Relaxed crystal structures

CrV(PO4)2F2 (P-1), relaxed in r2SCAN+U:
{"group": "P-1", "cell": {"a": 5.025, "b": 5.153, "c": 7.194, "alpha": 110.26, "beta": 107.76, "gamma": 93.69}, "sites": [["Cr", "1a", 0, 0, 0], ["V", "1h", 0.5, 0.5, 0.5], ["P", "2i", 0.0841, 0.3734, 0.7486], ["O", "2i", 0.1484, 0.138, 0.8235], ["O", "2i", 0.1647, 0.6645, 0.9208], ["O", "2i", 0.2478, 0.3663, 0.5946], ["O", "2i", 0.2394, 0.6855, 0.3861], ["F", "2i", 0.3538, 0.1865, 0.2428]]}

CrV5O6 (P-1), relaxed in r2SCAN+U:
{"group": "P-1", "cell": {"a": 2.929, "b": 3.01, "c": 15.411, "alpha": 92.4, "beta": 92.61, "gamma": 115.27}, "sites": [["Cr", "1a", 0, 0, 0], ["V", "1b", 0, 0, 0.5], ["V", "2i", 0.2529, 0.4657, 0.1707], ["V", "2i", 0.375, 0.7695, 0.6647], ["O", "2i", 0.0627, 0.1548, 0.7469], ["O", "2i", 0.3125, 0.6151, 0.4177], ["O", "2i", 0.4487, 0.9327, 0.9088]]}

CrV4O4F2 (P2/m), relaxed in r2SCAN+U:
{"group": "P2/m", "cell": {"a": 5.495, "b": 2.957, "c": 7.83, "beta": 100.1}, "sites": [["Cr", "1a", 0, 0, 0], ["V", "2m", 0.2844, 0, 0.3362], ["V", "2n", 0.7882, 0.5, 0.3394], ["O", "2n", 0.0623, 0.5, 0.1822], ["O", "1h", 0.5, 0.5, 0.5], ["O", "1c", 0, 0, 0.5], ["F", "2m", 0.5744, 0, 0.1941]]}

Cr3V16O18F2 (P-1), relaxed in r2SCAN+U:
{"group": "P-1", "cell": {"a": 5.866, "b": 6.024, "c": 13.2, "alpha": 100.69, "beta": 92.45, "gamma": 115.41}, "sites": [["Cr", "1d", 0.5, 0, 0], ["Cr", "1c", 0, 0.5, 0], ["Cr", "1e", 0.5, 0.5, 0], ["V", "2i", 0.1785, 0.3058, 0.202], ["V", "2i", 0.6684, 0.3167, 0.2083], ["V", "2i", 0.1699, 0.8145, 0.202], ["V", "2i", 0.6653, 0.8042, 0.2071], ["V", "2i", 0.3884, 0.2688, 0.402], ["V", "2i", 0.8906, 0.2704, 0.4007], ["V", "2i", 0.3882, 0.7697, 0.4019], ["V", "2i", 0.8917, 0.7701, 0.4016], ["O", "2i", 0.3256, 0.0844, 0.1146], ["F", "2i", 0.7973, 0.077, 0.1116], ["O", "2i", 0.2972, 0.5727, 0.1091], ["O", "2i", 0.7966, 0.5744, 0.1096], ["O", "2i", 0.5283, 0.5406, 0.304], ["O", "2i", 0.0328, 0.54, 0.303], ["O", "2i", 0.5296, 0.0382, 0.3042], ["O", "2i", 0.0269, 0.0384, 0.3018], ["O", "2i", 0.25, 0.4998, 0.5005], ["O", "2i", 0.2493, 0.0002, 0.5002]]}

Cr3V16O18F2 (P-1), relaxed in r2SCAN+U:
{"group": "P-1", "cell": {"a": 3.15, "b": 5.02, "c": 25.775, "alpha": 89.08, "beta": 91.76, "gamma": 88.81}, "sites": [["Cr", "1a", 0, 0, 0], ["Cr", "1e", 0.5, 0.5, 0], ["Cr", "1g", 0, 0.5, 0.5], ["V", "2i", 0.3819, 0.1277, 0.1026], ["V", "2i", 0.8819, 0.6276, 0.1026], ["V", "2i", 0.9103, 0.3168, 0.2013], ["V", "2i", 0.4102, 0.8172, 0.2012], ["V", "2i", 0.4404, 0.5071, 0.2999], ["V", "2i", 0.9404, 1.0052, 0.3001], ["V", "2i", 0.97, 0.689, 0.3989], ["V", "2i", 0.4713, 0.2041, 0.398], ["O", "2i", 0.3544, 0.7818, 0.0537], ["O", "2i", 0.8544, 0.2818, 0.0537], ["O", "2i", 0.8948, 0.972, 0.1519], ["O", "2i", 0.3948, 0.472, 0.1519], ["O", "2i", 0.4253, 0.1615, 0.2507], ["O", "2i", 0.9252, 0.6614, 0.2506], ["O", "2i", 0.9558, 0.3507, 0.3491], ["O", "2i", 0.4554, 0.8504, 0.3496], ["O", "2i", 0.4856, 0.5306, 0.447], ["F", "2i", 0.9871, 0.0406, 0.4419]]}
